Relaxed point defects in HfTa5Mo6 (Immm)

Each is one defect in a periodic cell, named by the atoms that it adds and removes. Nearby atoms may have rearranged, and its site needn't be the most stable one. Unless it was free, the lattice is the bulk crystal's, which may come from another functional.

Zn in place of one Ta atom (Hf5Mo30Ta24Zn), relaxed in r2SCAN:
60
Lattice="6.8493 3.2309 -6.8516 6.8493 3.2309 6.8516 -4.5662 -12.9238 0" pbc="T T T"
Hf 6.854 3.233 -6.838
Ta 4.576 -6.462 -4.569
Ta 4.57 -3.228 -4.568
Ta 4.565 0.004 -4.568
Mo 2.291 -8.067 -4.524
Mo 2.292 -4.878 -4.545
Mo 6.848 -1.579 -4.545
Mo 6.849 1.611 -4.523
Mo 0.022 -8.111 -2.313
Mo 4.56 -8.097 -2.312
Ta 2.296 -6.495 -2.284
Ta 6.867 -6.441 -2.284
Mo 4.576 -4.837 -2.31
Ta 2.292 -3.251 -2.285
Ta 6.848 -3.206 -2.285
Mo 4.564 -1.619 -2.31
Ta 2.273 -0.017 -2.284
Ta 6.844 0.039 -2.284
Mo 4.581 1.641 -2.312
Mo 9.119 1.653 -2.313
Zn 6.854 3.234 -2.278
Mo -2.278 -11.276 -0.001
Ta 0.02 -9.693 -0.013
Mo -2.271 -8.105 -0.012
Mo 2.293 -8.121 -0.003
Hf 0.015 -6.474 0
Hf 4.575 -6.464 0.004
Mo 2.291 -4.83 0.004
Mo 6.864 -4.805 0.009
Ta 0.001 -3.244 -0.017
Ta 4.57 -3.228 0.006
Ta 9.14 -3.213 -0.017
Mo 2.277 -1.652 0.009
Mo 6.849 -1.627 0.004
Hf 4.566 0.008 0.003
Hf 9.126 0.017 -0.001
Mo 11.412 1.648 -0.012
Mo 6.847 1.664 -0.003
Ta 9.121 3.237 -0.012
Mo 11.42 4.817 0
Mo 0.017 -8.083 2.305
Mo 4.574 -8.094 2.314
Ta 6.875 -6.465 2.303
Ta 2.29 -6.443 2.303
Mo 4.581 -4.83 2.323
Ta 2.277 -3.215 2.289
Ta 6.864 -3.242 2.289
Mo 4.56 -1.627 2.323
Ta 2.268 0.008 2.302
Ta 6.851 -0.015 2.303
Mo 4.568 1.637 2.313
Mo 9.124 1.626 2.305
Ta 6.854 3.233 2.28
Mo 2.289 -8.052 4.545
Mo 2.284 -4.836 4.542
Mo 6.857 -1.622 4.542
Mo 6.851 1.593 4.545
Ta 4.587 -6.466 4.566
Ta 4.57 -3.229 4.566
Ta 4.554 0.008 4.566

Zn in place of one Mo atom (Hf5Mo29Ta25Zn), relaxed in r2SCAN:
60
Lattice="6.8493 3.2309 -6.8516 6.8493 3.2309 6.8516 -4.5662 -12.9238 0" pbc="T T T"
Ta 4.57 -6.464 -4.564
Mo 2.285 -4.853 -4.557
Ta 4.577 -3.234 -4.571
Ta 4.561 0.002 -4.569
Mo 6.848 1.592 -4.555
Mo 2.28 -8.063 -4.538
Mo 6.859 -1.609 -4.544
Mo 0.015 -8.097 -2.297
Mo 4.549 -8.092 -2.295
Ta 6.842 -6.458 -2.287
Ta 2.284 -6.445 -2.316
Mo 4.566 -4.835 -2.31
Ta 2.288 -3.24 -2.289
Ta 6.853 -3.226 -2.292
Mo 4.57 -1.63 -2.312
Ta 2.277 -0.004 -2.3
Ta 6.847 0.016 -2.284
Mo 4.562 1.633 -2.314
Mo 9.13 1.639 -2.307
Ta 6.845 3.221 -2.308
Mo -2.293 -11.29 0
Ta -0.035 -9.719 0
Mo -2.27 -8.11 0
Zn 2.282 -8.126 0
Hf -0.005 -6.461 0
Hf 4.567 -6.454 0
Mo 2.288 -4.836 0
Mo 6.854 -4.804 0
Ta 0.01 -3.241 0
Ta 4.567 -3.236 0
Ta 9.13 -3.227 0
Mo 2.289 -1.656 0
Mo 6.842 -1.636 0
Hf 0.002 -0.001 0
Hf 4.565 0.009 0
Hf 9.125 0.011 0
Mo 11.422 1.643 0
Mo 6.845 1.695 0
Ta 9.171 3.214 0
Mo 11.405 4.817 0
Mo 0.015 -8.097 2.297
Mo 4.549 -8.092 2.295
Ta 6.842 -6.458 2.287
Ta 2.284 -6.445 2.316
Mo 4.566 -4.835 2.31
Ta 2.288 -3.24 2.289
Ta 6.853 -3.226 2.292
Mo 4.57 -1.63 2.312
Ta 2.277 -0.004 2.3
Ta 6.847 0.016 2.284
Mo 4.562 1.633 2.314
Mo 9.13 1.639 2.307
Ta 6.845 3.221 2.308
Mo 2.28 -8.063 4.538
Mo 6.859 -1.609 4.544
Ta 4.57 -6.464 4.564
Mo 2.285 -4.853 4.557
Ta 4.577 -3.234 4.571
Ta 4.561 0.002 4.569
Mo 6.848 1.592 4.555

Pd in place of one Hf atom (Hf4Mo30PdTa25), relaxed in r2SCAN:
60
Lattice="6.8493 3.2309 -6.8516 6.8493 3.2309 6.8516 -4.5662 -12.9238 0" pbc="T T T"
Mo 2.289 -8.081 -4.565
Ta 4.565 -6.47 -4.568
Ta 4.566 -3.231 -4.561
Ta 4.568 0.009 -4.568
Mo 6.844 1.619 -4.565
Mo 2.285 -4.883 -4.539
Mo 6.847 -1.579 -4.539
Mo 0.017 -8.087 -2.321
Mo 4.567 -8.094 -2.311
Ta 6.863 -6.465 -2.277
Ta 2.287 -6.447 -2.273
Mo 4.579 -4.83 -2.299
Ta 2.273 -3.214 -2.281
Ta 6.859 -3.248 -2.281
Mo 4.553 -1.632 -2.299
Ta 2.269 0.004 -2.277
Ta 6.846 -0.015 -2.273
Mo 4.566 1.632 -2.311
Mo 9.115 1.626 -2.321
Ta 6.849 3.231 -2.305
Mo -2.309 -11.288 0
Ta 0.015 -9.682 0
Mo -2.277 -8.125 0
Mo 2.285 -8.101 0
Hf -0.004 -6.453 0
Hf 4.586 -6.468 0
Mo 2.284 -4.79 0
Mo 6.876 -4.837 0
Ta 9.14 -3.259 0
Ta -0.007 -3.203 0
Ta 4.566 -3.231 0
Mo 6.849 -1.672 0
Mo 2.257 -1.624 0
Pd 0 0 0
Hf 4.546 0.006 0
Hf 9.137 -0.009 0
Mo 6.848 1.639 0
Mo 11.409 1.663 0
Ta 9.117 3.22 0
Mo 11.441 4.826 0
Mo 0.017 -8.087 2.321
Mo 4.567 -8.094 2.311
Ta 6.863 -6.465 2.277
Ta 2.287 -6.447 2.273
Mo 4.579 -4.83 2.299
Ta 2.273 -3.214 2.281
Ta 6.859 -3.248 2.281
Mo 4.553 -1.632 2.299
Ta 2.269 0.004 2.277
Ta 6.846 -0.015 2.273
Mo 4.566 1.632 2.311
Mo 9.115 1.626 2.321
Ta 6.849 3.231 2.305
Mo 2.285 -4.883 4.539
Mo 6.847 -1.579 4.539
Mo 2.289 -8.081 4.565
Ta 4.565 -6.47 4.568
Ta 4.566 -3.231 4.561
Ta 4.568 0.009 4.568
Mo 6.844 1.619 4.565

Pd in place of one Ta atom (Hf5Mo30PdTa24), relaxed in r2SCAN:
60
Lattice="6.8493 3.2309 -6.8516 6.8493 3.2309 6.8516 -4.5662 -12.9238 0" pbc="T T T"
Ta 4.575 -6.482 -4.569
Ta 4.57 -3.242 -4.566
Ta 4.554 -0.013 -4.566
Mo 2.283 -8.066 -4.535
Mo 2.286 -4.879 -4.54
Mo 6.843 -1.59 -4.543
Mo 6.848 1.593 -4.536
Mo 0.009 -8.092 -2.318
Mo 4.572 -8.097 -2.308
Ta 2.295 -6.476 -2.291
Ta 6.848 -6.468 -2.287
Mo 4.57 -4.85 -2.307
Ta 2.283 -3.244 -2.299
Ta 6.849 -3.231 -2.283
Mo 4.556 -1.637 -2.302
Ta 2.283 0 -2.273
Ta 6.85 0.006 -2.287
Mo 4.566 1.629 -2.309
Mo 9.126 1.635 -2.308
Ta 6.855 3.227 -2.292
Mo -2.279 -11.272 -0.008
Ta -0.003 -9.699 0.002
Mo -2.282 -8.121 -0.004
Mo 2.297 -8.101 -0.008
Hf 0 -6.462 -0.003
Hf 4.571 -6.45 0.014
Mo 2.282 -4.802 -0.004
Mo 6.862 -4.817 0.01
Ta 0.003 -3.225 0.002
Ta 4.557 -3.219 0.005
Ta 9.141 -3.243 0.005
Mo 2.279 -1.652 -0.008
Mo 6.836 -1.645 0.01
Hf 0.017 -0.003 0.011
Hf 4.549 0.003 0.011
Hf 9.128 -0.012 0.014
Mo 6.848 1.646 0
Mo 11.402 1.64 -0.008
Ta 9.132 3.231 -0.018
Mo 11.416 4.816 0
Ta 2.296 -9.68 2.286
Mo 0.007 -8.102 2.308
Mo 4.566 -8.09 2.307
Ta 2.279 -6.451 2.286
Ta 6.868 -6.468 2.287
Mo 4.564 -4.813 2.312
Ta 2.275 -3.211 2.283
Ta 6.849 -3.231 2.288
Mo 4.566 -1.627 2.316
Pd 2.283 0 2.268
Ta 6.83 0.006 2.287
Mo 4.567 1.638 2.315
Mo 9.132 1.628 2.307
Mo 2.28 -4.843 4.545
Mo 6.84 -1.601 4.534
Mo 6.85 1.602 4.543
Mo 2.294 -8.056 4.55
Ta 4.566 -6.449 4.553
Ta 4.554 -3.217 4.561
Ta 4.561 0.003 4.56

Pd in place of one Mo atom (Hf5Mo29PdTa25), relaxed in r2SCAN:
60
Lattice="6.8493 3.2309 -6.8516 6.8493 3.2309 6.8516 -4.5662 -12.9238 0" pbc="T T T"
Ta 4.577 -6.462 -4.563
Mo 2.288 -4.852 -4.556
Ta 4.582 -3.233 -4.569
Ta 4.565 0.003 -4.566
Mo 6.853 1.596 -4.552
Mo 2.284 -8.061 -4.537
Mo 6.862 -1.606 -4.541
Mo 0.017 -8.093 -2.298
Mo 4.556 -8.09 -2.298
Ta 6.845 -6.459 -2.287
Ta 2.289 -6.431 -2.326
Mo 4.564 -4.833 -2.306
Ta 2.29 -3.234 -2.286
Ta 6.853 -3.228 -2.287
Mo 4.573 -1.628 -2.311
Ta 2.283 0 -2.295
Ta 6.852 0.016 -2.28
Mo 4.572 1.636 -2.306
Mo 9.134 1.641 -2.303
Ta 6.849 3.222 -2.31
Mo -2.285 -11.284 0.001
Ta -0.032 -9.717 0.001
Mo -2.265 -8.108 0.001
Pd 2.287 -8.088 0.001
Hf 0.004 -6.456 0.001
Hf 4.57 -6.454 0.002
Mo 2.289 -4.827 0.002
Mo 6.855 -4.81 0.002
Ta 0.013 -3.236 0.001
Ta 4.567 -3.236 0.002
Ta 9.132 -3.228 0.002
Mo 2.291 -1.646 0.002
Mo 6.847 -1.644 0.001
Hf 0.006 0.002 0.001
Hf 4.573 0.008 0.001
Hf 9.131 0.007 0.002
Mo 11.427 1.643 0.002
Mo 6.852 1.68 0.002
Ta 9.175 3.212 0.002
Mo 11.409 4.816 0.002
Mo 0.017 -8.093 2.301
Mo 4.556 -8.09 2.301
Ta 6.845 -6.459 2.29
Ta 2.289 -6.431 2.329
Mo 4.564 -4.833 2.309
Ta 2.29 -3.235 2.289
Ta 6.853 -3.228 2.291
Mo 4.572 -1.628 2.314
Ta 2.283 0 2.298
Ta 6.852 0.016 2.283
Mo 4.572 1.636 2.31
Mo 9.134 1.641 2.306
Ta 6.849 3.222 2.313
Mo 2.284 -8.062 4.54
Mo 6.862 -1.606 4.543
Ta 4.577 -6.462 4.565
Mo 2.288 -4.852 4.559
Ta 4.582 -3.233 4.572
Ta 4.565 0.003 4.569
Mo 6.853 1.596 4.555

Ge in place of one Hf atom (GeHf4Mo30Ta25), relaxed in r2SCAN:
60
Lattice="6.8493 3.2309 -6.8516 6.8493 3.2309 6.8516 -4.5662 -12.9238 0" pbc="T T T"
Mo 2.287 -8.088 -4.579
Ta 4.575 -6.466 -4.561
Ta 4.566 -3.231 -4.557
Ta 4.557 0.004 -4.561
Mo 6.845 1.627 -4.579
Mo 2.287 -4.882 -4.54
Mo 6.846 -1.579 -4.54
Mo 0.016 -8.087 -2.321
Mo 4.568 -8.095 -2.311
Ta 6.872 -6.469 -2.268
Ta 2.289 -6.443 -2.271
Mo 4.58 -4.831 -2.295
Ta 2.273 -3.213 -2.281
Ta 6.86 -3.249 -2.281
Mo 4.552 -1.63 -2.295
Ta 2.261 0.007 -2.268
Ta 6.844 -0.019 -2.271
Mo 4.565 1.633 -2.311
Mo 9.116 1.625 -2.321
Ta 6.849 3.231 -2.299
Mo -2.315 -11.293 0
Ta 0.018 -9.677 0
Mo -2.276 -8.12 0
Mo 2.287 -8.098 0
Hf 4.584 -6.469 0
Hf -0.006 -6.441 0
Mo 2.282 -4.787 0
Mo 6.898 -4.849 0
Ta 9.144 -3.267 0
Ta -0.012 -3.195 0
Ta 4.566 -3.231 0
Mo 6.851 -1.675 0
Mo 2.234 -1.613 0
Ge 0 0 0
Hf 4.548 0.007 0
Hf 9.138 -0.021 0
Mo 6.846 1.636 0
Mo 11.408 1.658 0
Ta 9.115 3.215 0
Mo 11.448 4.831 0
Mo 0.016 -8.087 2.321
Mo 4.568 -8.095 2.311
Ta 6.872 -6.469 2.268
Ta 2.289 -6.443 2.271
Mo 4.58 -4.831 2.295
Ta 2.273 -3.213 2.281
Ta 6.86 -3.249 2.281
Mo 4.552 -1.63 2.295
Ta 2.261 0.007 2.268
Ta 6.844 -0.019 2.271
Mo 4.565 1.633 2.311
Mo 9.116 1.625 2.321
Ta 6.849 3.231 2.299
Mo 2.287 -4.882 4.54
Mo 6.846 -1.579 4.54
Mo 2.287 -8.088 4.579
Ta 4.575 -6.466 4.561
Ta 4.566 -3.231 4.557
Ta 4.557 0.004 4.561
Mo 6.845 1.627 4.579

Ge in place of one Ta atom (GeHf5Mo30Ta24), relaxed in r2SCAN:
60
Lattice="6.8493 3.2309 -6.8516 6.8493 3.2309 6.8516 -4.5662 -12.9238 0" pbc="T T T"
Hf 6.853 3.233 -6.843
Ta 4.578 -6.46 -4.572
Ta 4.57 -3.228 -4.568
Ta 4.563 0.003 -4.571
Mo 2.29 -8.068 -4.527
Mo 2.292 -4.877 -4.542
Mo 6.849 -1.58 -4.543
Mo 6.852 1.611 -4.528
Mo 0.025 -8.112 -2.311
Mo 4.561 -8.095 -2.31
Ta 2.298 -6.497 -2.283
Ta 6.866 -6.438 -2.286
Mo 4.574 -4.837 -2.309
Ta 2.293 -3.256 -2.285
Ta 6.847 -3.2 -2.285
Mo 4.567 -1.62 -2.309
Ta 2.274 -0.02 -2.286
Ta 6.843 0.041 -2.283
Mo 4.58 1.638 -2.31
Mo 9.115 1.655 -2.311
Ge 6.853 3.233 -2.281
Mo -2.277 -11.277 0
Ta 0.021 -9.697 -0.012
Mo -2.271 -8.105 -0.013
Mo 2.292 -8.117 -0.003
Hf 0.014 -6.474 0.002
Hf 4.578 -6.462 0.008
Mo 2.291 -4.83 0.001
Mo 6.863 -4.807 0.008
Ta 0 -3.245 -0.019
Ta 4.57 -3.228 0.008
Ta 9.14 -3.212 -0.019
Mo 2.279 -1.65 0.008
Mo 6.849 -1.628 0.002
Hf 4.564 0.005 0.008
Hf 9.126 0.017 0.001
Mo 11.411 1.648 -0.012
Mo 6.849 1.66 -0.003
Ta 9.121 3.24 -0.011
Mo 11.418 4.819 0.001
Mo 0.015 -8.085 2.304
Mo 4.576 -8.095 2.313
Ta 6.877 -6.468 2.302
Ta 2.291 -6.442 2.306
Mo 4.583 -4.83 2.325
Ta 2.276 -3.214 2.29
Ta 6.864 -3.243 2.29
Mo 4.557 -1.627 2.325
Ta 2.266 0.011 2.3
Ta 6.85 -0.016 2.306
Mo 4.565 1.637 2.311
Mo 9.125 1.628 2.305
Ta 6.853 3.233 2.281
Mo 2.29 -8.052 4.544
Mo 2.28 -4.835 4.543
Mo 6.86 -1.623 4.544
Mo 6.85 1.593 4.544
Ta 4.586 -6.466 4.566
Ta 4.57 -3.229 4.566
Ta 4.555 0.008 4.566

Ge in place of one Mo atom (GeHf5Mo29Ta25), relaxed in r2SCAN:
60
Lattice="6.8493 3.2309 -6.8516 6.8493 3.2309 6.8516 -4.5662 -12.9238 0" pbc="T T T"
Ta 4.572 -6.461 -4.562
Mo 2.291 -4.85 -4.555
Ta 4.579 -3.231 -4.569
Ta 4.566 0.003 -4.568
Mo 6.851 1.593 -4.555
Mo 2.284 -8.061 -4.538
Mo 6.864 -1.608 -4.542
Mo 0.02 -8.095 -2.293
Mo 4.55 -8.09 -2.291
Ta 6.847 -6.455 -2.285
Ta 2.289 -6.449 -2.307
Mo 4.574 -4.832 -2.31
Ta 2.293 -3.237 -2.287
Ta 6.858 -3.222 -2.289
Mo 4.574 -1.627 -2.31
Ta 2.283 -0.002 -2.295
Ta 6.851 0.015 -2.284
Mo 4.561 1.636 -2.316
Mo 9.134 1.641 -2.309
Ta 6.848 3.219 -2.312
Mo -2.29 -11.288 0.002
Ta -0.031 -9.712 0.002
Mo -2.267 -8.106 0.001
Ge 2.289 -8.139 0.002
Hf -0.002 -6.455 0.001
Hf 4.575 -6.45 0.002
Mo 2.292 -4.832 0.001
Mo 6.861 -4.798 0.001
Ta 0.012 -3.238 0.001
Ta 4.574 -3.232 0.001
Ta 9.135 -3.222 0.001
Mo 2.294 -1.66 0.001
Mo 6.846 -1.625 0.001
Hf 0.007 0 0.002
Hf 4.569 0.014 0.002
Hf 9.13 0.015 0.001
Mo 11.424 1.647 0.001
Mo 6.849 1.704 0.002
Ta 9.171 3.216 0.002
Mo 11.41 4.821 0.001
Mo 0.02 -8.095 2.296
Mo 4.55 -8.09 2.294
Ta 6.847 -6.455 2.288
Ta 2.289 -6.448 2.31
Mo 4.574 -4.832 2.313
Ta 2.293 -3.237 2.29
Ta 6.858 -3.222 2.292
Mo 4.574 -1.627 2.313
Ta 2.283 -0.001 2.298
Ta 6.851 0.015 2.287
Mo 4.561 1.636 2.319
Mo 9.134 1.641 2.312
Ta 6.848 3.219 2.316
Mo 2.284 -8.061 4.541
Mo 6.864 -1.608 4.545
Ta 4.572 -6.461 4.565
Mo 2.291 -4.85 4.558
Ta 4.579 -3.23 4.572
Ta 4.566 0.004 4.571
Mo 6.851 1.593 4.558

Nb in place of one Hf atom (Hf4Mo30NbTa25), relaxed in r2SCAN:
60
Lattice="6.8493 3.2309 -6.8516 6.8493 3.2309 6.8516 -4.5662 -12.9238 0" pbc="T T T"
Mo 2.287 -8.081 -4.567
Ta 4.567 -6.463 -4.567
Ta 4.57 -3.229 -4.563
Ta 4.574 0.007 -4.567
Mo 6.854 1.624 -4.567
Mo 2.287 -4.863 -4.539
Mo 6.854 -1.594 -4.539
Mo 0.008 -8.091 -2.311
Mo 4.57 -8.089 -2.308
Ta 2.288 -6.459 -2.286
Ta 6.85 -6.458 -2.288
Mo 4.572 -4.828 -2.305
Ta 2.286 -3.226 -2.283
Ta 6.855 -3.231 -2.283
Mo 4.569 -1.63 -2.305
Ta 2.29 0.001 -2.288
Ta 6.853 0.002 -2.286
Mo 4.571 1.632 -2.308
Mo 9.133 1.633 -2.31
Ta 6.854 3.233 -2.288
Mo -2.308 -11.298 0.002
Ta 0.004 -9.694 0.001
Mo -2.279 -8.111 0.002
Mo 2.288 -8.106 0.001
Hf 0.004 -6.464 0.002
Hf 4.572 -6.459 0.001
Mo 2.288 -4.808 0.001
Mo 6.882 -4.835 0.001
Ta 0.005 -3.231 0.002
Ta 4.57 -3.229 0.001
Ta 9.137 -3.226 0.002
Mo 2.259 -1.622 0.001
Mo 6.853 -1.649 0.001
Nb 0.004 0.002 0.001
Hf 4.568 0.001 0.001
Hf 9.137 0.006 0.002
Mo 6.852 1.649 0.001
Mo 11.42 1.655 0.002
Ta 9.137 3.236 0.001
Mo 11.45 4.841 0.002
Mo 0.009 -8.091 2.314
Mo 4.57 -8.089 2.311
Ta 2.288 -6.459 2.289
Ta 6.85 -6.458 2.291
Mo 4.572 -4.828 2.308
Ta 2.286 -3.226 2.286
Ta 6.854 -3.231 2.286
Mo 4.569 -1.63 2.308
Ta 2.291 0.001 2.291
Ta 6.853 0.002 2.289
Mo 4.571 1.632 2.311
Mo 9.132 1.633 2.313
Ta 6.854 3.233 2.291
Mo 2.287 -4.863 4.542
Mo 6.854 -1.594 4.542
Mo 2.287 -8.081 4.571
Ta 4.567 -6.464 4.57
Ta 4.57 -3.229 4.566
Ta 4.574 0.007 4.57
Mo 6.853 1.624 4.571

Nb in place of one Ta atom (Hf5Mo30NbTa24), relaxed in r2SCAN:
60
Lattice="6.8493 3.2309 -6.8516 6.8493 3.2309 6.8516 -4.5662 -12.9238 0" pbc="T T T"
Hf 6.849 3.231 -6.849
Ta 4.565 -6.462 -4.565
Ta 4.566 -3.231 -4.566
Ta 4.567 0.001 -4.565
Mo 2.283 -8.064 -4.538
Mo 2.283 -4.862 -4.543
Mo 6.849 -1.6 -4.543
Mo 6.85 1.602 -4.538
Mo 0.003 -8.094 -2.31
Mo 4.564 -8.095 -2.31
Ta 2.283 -6.452 -2.286
Ta 6.849 -6.463 -2.285
Mo 4.566 -4.831 -2.31
Ta 2.283 -3.229 -2.286
Ta 6.849 -3.233 -2.286
Mo 4.567 -1.631 -2.31
Ta 2.283 0.001 -2.285
Ta 6.85 -0.01 -2.286
Mo 4.569 1.633 -2.31
Mo 9.129 1.632 -2.31
Nb 6.849 3.231 -2.286
Mo -2.285 -11.277 0
Ta -0.006 -9.692 0.006
Mo -2.283 -8.108 0
Mo 2.283 -8.111 -0.004
Hf 0 -6.462 -0.001
Hf 4.565 -6.463 -0.002
Mo 2.282 -4.815 0.001
Mo 6.849 -4.815 0
Ta 0 -3.23 0.001
Ta 4.566 -3.231 0
Ta 9.132 -3.232 0.001
Mo 2.284 -1.647 0
Mo 6.85 -1.647 0.001
Hf 4.568 0.001 -0.002
Hf 9.132 0 -0.001
Mo 6.849 1.649 -0.004
Mo 11.416 1.646 0
Ta 9.139 3.23 0.006
Mo 11.417 4.815 0
Mo 0.001 -8.093 2.31
Mo 4.566 -8.093 2.311
Ta 2.283 -6.462 2.285
Ta 6.843 -6.461 2.281
Mo 4.565 -4.831 2.31
Ta 2.283 -3.231 2.286
Ta 6.849 -3.231 2.286
Mo 4.567 -1.631 2.31
Ta 2.29 0 2.281
Ta 6.85 0.001 2.285
Mo 4.567 1.631 2.311
Mo 9.131 1.631 2.31
Ta 6.849 3.231 2.285
Mo 2.282 -8.063 4.542
Mo 2.284 -4.863 4.542
Mo 6.848 -1.599 4.542
Mo 6.85 1.601 4.542
Ta 4.567 -6.462 4.566
Ta 4.566 -3.231 4.566
Ta 4.566 0 4.566

Nb in place of one Mo atom (Hf5Mo29NbTa25), relaxed in r2SCAN:
60
Lattice="6.8493 3.2309 -6.8516 6.8493 3.2309 6.8516 -4.5662 -12.9238 0" pbc="T T T"
Ta 4.595 -6.442 -4.564
Ta 4.566 -3.227 -4.566
Ta 4.566 -0.004 -4.565
Nb 2.282 -8.062 -4.543
Mo 2.285 -4.874 -4.542
Mo 6.848 -1.595 -4.542
Mo 6.848 1.609 -4.541
Mo 0.013 -8.091 -2.319
Mo 4.555 -8.091 -2.319
Ta 6.851 -6.462 -2.286
Ta 2.283 -6.436 -2.251
Mo 4.57 -4.828 -2.304
Ta 2.284 -3.224 -2.287
Ta 6.845 -3.232 -2.286
Mo 4.567 -1.63 -2.309
Ta 2.287 -0.001 -2.287
Ta 6.848 -0.005 -2.286
Mo 4.562 1.629 -2.306
Mo 9.132 1.629 -2.31
Ta 6.851 3.211 -2.259
Mo -2.293 -11.276 0.011
Ta 0.001 -9.69 -0.001
Mo -2.279 -8.105 -0.005
Mo 2.284 -8.107 0.005
Hf -0.005 -6.46 0.002
Hf 4.568 -6.463 0
Mo 2.281 -4.818 0
Mo 6.858 -4.817 0.011
Ta -0.001 -3.234 0
Ta 4.562 -3.232 -0.003
Ta 9.131 -3.211 -0.029
Mo 2.285 -1.649 -0.001
Mo 6.849 -1.645 -0.001
Hf 4.569 0.002 -0.003
Hf 9.133 0.004 0.001
Mo 11.415 1.646 0.001
Mo 6.85 1.651 -0.001
Ta 9.138 3.23 0.001
Mo 11.413 4.811 -0.007
Mo -0.002 -8.091 2.31
Mo 4.569 -8.095 2.31
Ta 2.282 -6.463 2.286
Ta 6.821 -6.484 2.284
Mo 4.562 -4.832 2.311
Ta 2.281 -3.237 2.287
Ta 6.821 -3.211 2.287
Mo 4.568 -1.632 2.31
Ta 2.311 -0.022 2.283
Ta 6.851 0.006 2.287
Mo 4.568 1.632 2.309
Mo 9.133 1.626 2.309
Ta 6.85 3.232 2.285
Mo 2.283 -8.063 4.538
Mo 2.282 -4.864 4.542
Mo 6.849 -1.598 4.542
Mo 6.851 1.599 4.537
Ta 4.566 -6.463 4.566
Ta 4.563 -3.232 4.569
Ta 4.569 0.001 4.568
Hf 6.851 3.208 6.821
